Relaxed point defects in HgAl2Li2S5 (Cm)

Each is one defect in a periodic cell, named by the atoms that it adds and removes. Nearby atoms may have rearranged, and its site needn't be the most stable one. Unless it was free, the lattice is the bulk crystal's, which may come from another functional.

P in place of one S atom (Al16Hg8Li16PS39, charge -1), loosely relaxed in r2SCAN:
80
Lattice="3.4392 9.6322 -6.3749 3.4392 -9.6322 -6.3749 -13.6635 0 -0.0219" pbc="T T T"
Al -0.014 -0.003 -12.748
P -4.756 -0.007 -11.888
S 2.104 -0.003 -11.855
Al -4.503 -3.913 -9.708
Al 2.315 -3.899 -9.669
Al -4.504 3.905 -9.709
Al 2.314 3.891 -9.668
Li -7.859 -1.989 -9.623
Li -1.05 -2.011 -9.623
Al -4.692 -0.004 -9.569
Al 2.138 -0.003 -9.573
Li -7.86 1.981 -9.623
Li -1.052 2.003 -9.622
S -3.542 -1.913 -8.957
S 3.286 -1.898 -8.973
S -3.541 1.906 -8.955
S 3.286 1.892 -8.972
S -6.626 -4.064 -8.869
S -6.627 4.056 -8.868
S -3.204 -5.568 -8.821
S 3.626 -5.555 -8.82
S 0.197 -4.079 -8.829
S 0.196 4.072 -8.828
S 3.626 5.548 -8.821
S -3.205 5.561 -8.82
S 0.078 -0.003 -8.683
S -6.75 -0.004 -8.647
Li -6.762 -3.816 -6.457
Li -6.761 3.811 -6.457
Li -10.137 -5.801 -6.405
Li -3.391 -5.787 -6.423
Li 0.043 -3.837 -6.421
Hg -3.256 -2.143 -6.357
Al -6.843 -0.004 -6.379
Al 0.002 -0.004 -6.4
Hg -3.256 2.138 -6.358
Li 0.042 3.83 -6.42
Li -10.137 5.794 -6.406
Li -3.391 5.782 -6.421
Hg 0.115 -7.473 -6.318
Hg -10.091 -2.157 -6.329
Hg -10.089 2.151 -6.327
Hg 0.115 7.471 -6.317
Hg -6.83 -7.759 -6.21
Hg -6.832 7.75 -6.212
S -4.375 -7.762 -5.663
S 2.442 -7.791 -5.66
S -4.377 7.757 -5.663
S 2.444 7.782 -5.66
S -7.774 -1.851 -5.603
S -0.936 -1.845 -5.617
S -7.772 1.845 -5.604
S -0.937 1.837 -5.618
S -7.973 -5.583 -5.528
S -1.244 -5.599 -5.502
S -4.631 -3.993 -5.51
S 2.191 -4.029 -5.517
S -4.739 -0.003 -5.478
S 2.101 -0.004 -5.504
S -4.631 3.987 -5.51
S 2.191 4.022 -5.517
S -7.972 5.578 -5.527
S -1.243 5.594 -5.502
Al -11.359 -3.886 -3.323
Al -4.541 -3.884 -3.303
Al -11.36 3.879 -3.323
Al -4.54 3.876 -3.303
Li -7.916 -2.008 -3.168
Li -1.069 -2.023 -3.198
Al -11.542 -0.003 -3.228
Al -4.722 -0.003 -3.196
Li -7.915 2.001 -3.169
Li -1.069 2.016 -3.199
S -10.408 -1.901 -2.633
S -3.57 -1.894 -2.594
S -10.407 1.894 -2.634
S -3.569 1.887 -2.594
S 0.03 -0.004 -2.372
S -6.766 -0.003 -2.292
Al -0.058 -0.004 -0.088

P in place of one S atom (Al16Hg8Li16PS39, charge +1), loosely relaxed in r2SCAN:
80
Lattice="3.4392 9.6322 -6.3749 3.4392 -9.6322 -6.3749 -13.6635 0 -0.0219" pbc="T T T"
S 2.104 -0.057 -11.863
S -4.455 -0.199 -11.819
Al 2.334 -3.853 -9.788
Al -4.499 -3.939 -9.663
Al 2.142 0.019 -9.551
Li -1.067 1.952 -9.602
Al -4.676 3.746 -9.573
Al 2.305 3.916 -9.596
Li -7.884 -1.994 -9.537
Li -1.021 -2.038 -9.545
Al -4.643 -0.102 -9.55
Li -7.81 2.024 -9.503
S 3.614 -5.55 -8.994
S 3.274 -1.885 -8.981
S 3.315 1.912 -9.019
S -6.639 -4.087 -8.877
S 0.254 -4.12 -8.86
S -3.506 -1.983 -8.925
S -3.56 1.817 -8.913
S -3.314 5.466 -8.935
S -3.176 -5.609 -8.824
S 0.154 4.012 -8.849
S -6.716 -0.032 -8.681
S 0.086 -0.009 -8.663
S -6.745 4.089 -8.69
S 3.55 5.617 -8.736
Li 3.083 -5.441 -6.76
Hg -0.657 -7.496 -6.552
Li -6.966 -3.985 -6.525
Li 0.064 -3.715 -6.483
Li -3.339 5.734 -6.515
Al -9.899 -9.486 -6.381
Li -3.364 -5.729 -6.389
Al -6.851 -0.095 -6.411
Al -0.024 0.013 -6.379
Hg -10.035 2.237 -6.352
Li 0.036 3.823 -6.428
Hg 0.314 7.489 -6.406
Al -3.455 9.538 -6.409
Hg -3.295 -2.249 -6.294
Hg -10.172 -2.022 -6.311
Hg -3.287 2.03 -6.314
Li -6.803 3.751 -6.307
Li -10.249 6.021 -6.321
Hg -6.577 7.259 -6.349
Hg -6.65 -7.388 -6.111
S -4.292 -7.81 -5.674
S -7.804 -1.957 -5.68
S -0.991 -1.818 -5.592
S -7.782 1.734 -5.591
S -0.957 1.852 -5.591
S 2.21 4.069 -5.569
S -1.165 5.704 -5.625
S -4.301 7.685 -5.592
S -10.332 -7.405 -5.491
P -8.578 -6.093 -5.5
S -4.786 -4.067 -5.54
S -4.76 -0.074 -5.485
S 2.078 0.065 -5.478
S -4.602 3.974 -5.537
S -8.093 5.548 -5.494
S 2.472 8.167 -5.519
S -1.171 -5.444 -5.443
S 2.112 -3.878 -5.41
Al -11.33 3.86 -3.38
Al -4.605 -3.976 -3.328
Li -7.954 -2.066 -3.257
Al -4.522 3.877 -3.341
Al -11.428 -3.85 -3.222
Li -1.059 -1.959 -3.17
Al -4.748 -0.1 -3.217
Al -11.493 0.044 -3.211
Li -7.906 1.954 -3.168
Li -1.016 1.989 -3.196
S -3.592 -1.981 -2.631
S -10.394 -1.883 -2.581
S -3.579 1.822 -2.597
S -10.364 1.916 -2.617
S -6.788 -0.084 -2.307
S 0.131 0.047 -2.237

P in place of one S atom (Al16Hg8Li16PS39, charge +3), loosely relaxed in r2SCAN:
80
Lattice="3.4392 9.6322 -6.3749 3.4392 -9.6322 -6.3749 -13.6635 0 -0.0219" pbc="T T T"
S -4.572 0.006 -11.868
S 2.142 -0.079 -11.837
Al 2.372 -3.885 -9.79
Al -4.498 -3.885 -9.636
Li -7.839 -1.999 -9.579
Al 2.331 3.924 -9.626
Li -1 -2.07 -9.512
Al -4.662 -0.019 -9.548
Al 2.14 0.041 -9.536
Li -1.085 1.985 -9.525
Al -4.826 3.798 -9.546
Li -7.889 1.994 -9.39
S -3.507 -1.902 -8.957
S 3.298 -1.883 -9.02
S -3.599 1.918 -9.015
S 3.291 1.923 -8.967
S -3.37 5.486 -9.021
S 3.62 -5.551 -8.917
S 0.181 4.049 -8.895
S 3.6 5.66 -8.859
S -3.149 -5.555 -8.818
S -6.635 -4.093 -8.838
S 0.369 -4.195 -8.716
S -6.722 -0.035 -8.668
S 0.079 -0.034 -8.692
S -6.776 4.012 -8.444
Li 2.032 -5.757 -7.133
Hg -6.438 -7.954 -6.673
Li -3.358 5.8 -6.58
Hg -0.584 -7.585 -6.515
Li -6.822 -3.905 -6.502
Hg -9.968 -1.802 -6.533
Li 0.051 3.853 -6.482
Al -10.062 -9.426 -6.413
Li -3.241 -5.699 -6.389
Li 0.238 -3.641 -6.356
Al -6.788 -0.077 -6.392
Al -0.022 0.005 -6.423
Hg -3.292 2.123 -6.366
Li 3.4 6.012 -6.39
Hg 0.302 7.43 -6.423
Al -3.402 9.598 -6.371
Hg -3.261 -2.193 -6.323
Hg -10.014 2.259 -6.324
Hg -6.572 7.31 -6.221
Li -6.788 3.791 -6.061
S -0.938 1.87 -5.703
S -4.28 -7.751 -5.602
S -4.692 -4.059 -5.578
S -7.723 -1.943 -5.608
S -0.947 -1.817 -5.581
S -7.781 1.719 -5.562
S 2.204 4.07 -5.554
S -1.199 5.686 -5.616
S -4.292 7.75 -5.575
S 2.464 8.126 -5.561
S 2.895 -7.422 -5.457
P -9.236 -5.854 -5.45
S -0.983 -5.457 -5.479
S -4.7 -0.019 -5.482
S 2.088 -0.049 -5.5
S -4.544 4.053 -5.474
S -8.137 5.638 -5.466
S -10.707 -4.259 -5.315
Al -4.618 -3.96 -3.366
Al -11.363 3.916 -3.365
Li -0.975 2.011 -3.346
Al -4.478 3.876 -3.285
Li -7.947 -1.986 -3.193
Li -1.112 -1.911 -3.165
Al -11.545 -0.061 -3.234
Al -4.727 -0.075 -3.206
Li -7.83 2.007 -3.179
Al -11.311 -3.946 -3.066
S -10.389 1.878 -2.714
S -3.616 -1.979 -2.63
S -3.52 1.828 -2.595
S -10.392 -1.901 -2.54
S -6.765 -0.006 -2.27
S 0.091 0.1 -2.273

P in place of one S atom (Al16Hg8Li16PS39, charge +2, atomic moments summing to 0.6 μB), loosely relaxed in r2SCAN:
80
Lattice="3.4392 9.6322 -6.3749 3.4392 -9.6322 -6.3749 -13.6635 0 -0.0219" pbc="T T T"
S -4.492 -0.13 -11.836
S 2.036 -0.078 -11.848
Al -4.474 -3.917 -9.665
Al 2.397 -3.873 -9.749
Al -4.637 -0.072 -9.55
Li -1.08 1.973 -9.639
Al 2.334 3.926 -9.628
Li -0.989 -2.068 -9.512
Li -7.854 -1.99 -9.53
Al 2.131 0.03 -9.54
Al -4.726 3.794 -9.503
Li -7.853 2.013 -9.445
S 3.296 -1.867 -8.992
S -3.571 1.872 -8.963
S 3.305 1.919 -9.008
S -3.316 5.498 -8.984
S 3.668 -5.538 -8.87
S -6.611 -4.089 -8.872
S -3.488 -1.952 -8.938
S 0.177 4.017 -8.896
S -3.137 -5.573 -8.817
S 3.582 5.643 -8.803
S 0.369 -4.202 -8.719
S -6.703 -0.018 -8.68
S 0.072 -0.004 -8.676
S -6.765 4.068 -8.604
Li 2.077 -5.727 -7.046
Hg -0.694 -7.587 -6.506
Li -6.809 -3.821 -6.544
Li 0.035 3.834 -6.478
Li -3.332 5.788 -6.535
Al -9.951 -9.523 -6.404
Hg -6.777 -7.401 -6.372
Li -3.296 -5.724 -6.385
Hg -10.174 -1.943 -6.391
Al -6.817 -0.069 -6.403
Al -0.009 0.037 -6.398
Hg 0.273 7.456 -6.405
Al -3.527 9.587 -6.407
Li 0.301 -3.637 -6.311
Hg -3.222 -2.221 -6.32
Hg -3.309 2.054 -6.319
Hg -9.994 2.296 -6.331
Li 3.401 6.016 -6.332
Hg -6.594 7.284 -6.342
Li -6.755 3.795 -6.208
S -4.412 -7.755 -5.719
S -7.801 -1.911 -5.672
S -4.702 -4.044 -5.566
S -0.928 -1.802 -5.573
S -7.752 1.762 -5.586
S -0.956 1.876 -5.642
S 2.188 4.078 -5.564
S -1.177 5.674 -5.58
S -4.329 7.717 -5.58
S -10.507 -7.432 -5.53
S -1.034 -5.446 -5.483
S -4.723 -0.057 -5.476
S 2.097 0.068 -5.495
S -4.542 4.029 -5.482
S -8.111 5.581 -5.493
S 2.436 8.148 -5.527
P -8.757 -6.232 -5.449
S 2.527 -4.071 -5.408
Al -4.582 -3.962 -3.355
Al -11.326 3.879 -3.375
Li -7.943 -2.016 -3.266
Li -0.943 2.011 -3.275
Al -4.472 3.871 -3.288
Al -11.376 -3.87 -3.213
Li -1.079 -1.932 -3.161
Al -4.738 -0.089 -3.202
Al -11.492 0.017 -3.228
Li -7.854 1.992 -3.166
S -10.341 1.908 -2.676
S -3.593 -1.978 -2.618
S -10.383 -1.884 -2.583
S -3.538 1.814 -2.578
S -6.786 -0.049 -2.304
S 0.131 0.062 -2.258

P in place of one S atom (Al16Hg8Li16PS39, atomic moments summing to 0.5 μB), loosely relaxed in r2SCAN:
80
Lattice="3.4392 9.6322 -6.3749 3.4392 -9.6322 -6.3749 -13.6635 0 -0.0219" pbc="T T T"
S 2.14 -0.036 -11.863
S -4.686 0.055 -11.849
Al -4.508 -3.907 -9.701
Al 2.307 -3.898 -9.729
Al 2.31 3.879 -9.667
Li -7.886 -2.015 -9.585
Li -1.049 -2.029 -9.564
Al -4.704 -0.025 -9.572
Al 2.143 -0.02 -9.575
Li -7.88 1.996 -9.578
Li -1.037 1.968 -9.563
Al -4.58 3.849 -9.591
S -3.554 -1.916 -8.968
S 3.282 -1.919 -8.974
S 3.284 1.877 -8.974
S 3.594 -5.584 -8.921
S -6.639 -4.087 -8.901
S -3.56 1.861 -8.931
S -3.218 -5.579 -8.838
S 0.211 -4.101 -8.838
S 0.187 4.046 -8.838
S -6.699 4.059 -8.766
S -3.239 5.534 -8.838
S 3.583 5.557 -8.798
S -6.762 -0.019 -8.672
S 0.09 -0.032 -8.671
Li 3.23 -5.703 -6.602
Li -6.764 -3.775 -6.562
Al -10.207 -9.602 -6.406
Li -3.33 -5.796 -6.429
Li 0.021 -3.825 -6.431
Al -6.851 -0.026 -6.393
Al -0.011 -0.024 -6.391
Hg -10.098 2.128 -6.356
Li -6.803 3.802 -6.372
Li 0.038 3.832 -6.419
Li -10.19 5.803 -6.404
Li -3.411 5.777 -6.43
Al -3.402 9.577 -6.401
Hg 0.157 -7.534 -6.3
Hg -3.307 -2.163 -6.331
Hg -10.129 -2.13 -6.344
Hg -3.26 2.103 -6.309
Hg 0.207 7.462 -6.341
Hg -6.721 7.575 -6.334
Hg -6.532 -7.182 -6.102
S -4.257 -7.81 -5.615
S 2.521 -7.737 -5.619
S -7.792 -1.884 -5.63
S -0.981 -1.856 -5.618
S -7.795 1.803 -5.595
S -0.934 1.829 -5.619
S -1.238 5.639 -5.564
S -4.374 7.763 -5.607
S 2.5 7.822 -5.6
P -8.236 -5.643 -5.526
S -1.191 -5.627 -5.503
S -4.678 -4.056 -5.521
S 2.144 -3.971 -5.465
S -4.754 -0.03 -5.478
S 2.083 -0.009 -5.476
S -4.635 3.973 -5.505
S 2.199 4.002 -5.533
S -8.025 5.631 -5.531
Al -11.401 -3.889 -3.273
Al -4.56 -3.924 -3.304
Al -11.36 3.835 -3.344
Al -4.538 3.86 -3.297
Li -7.919 -2.036 -3.202
Li -1.064 -2.01 -3.192
Al -11.531 0.018 -3.205
Al -4.719 -0.036 -3.192
Li -7.934 1.968 -3.168
Li -1.078 1.962 -3.207
S -10.404 -1.898 -2.6
S -3.572 -1.933 -2.61
S -10.399 1.887 -2.593
S -3.575 1.86 -2.583
S -6.772 -0.045 -2.301
S 0.071 -0.011 -2.287
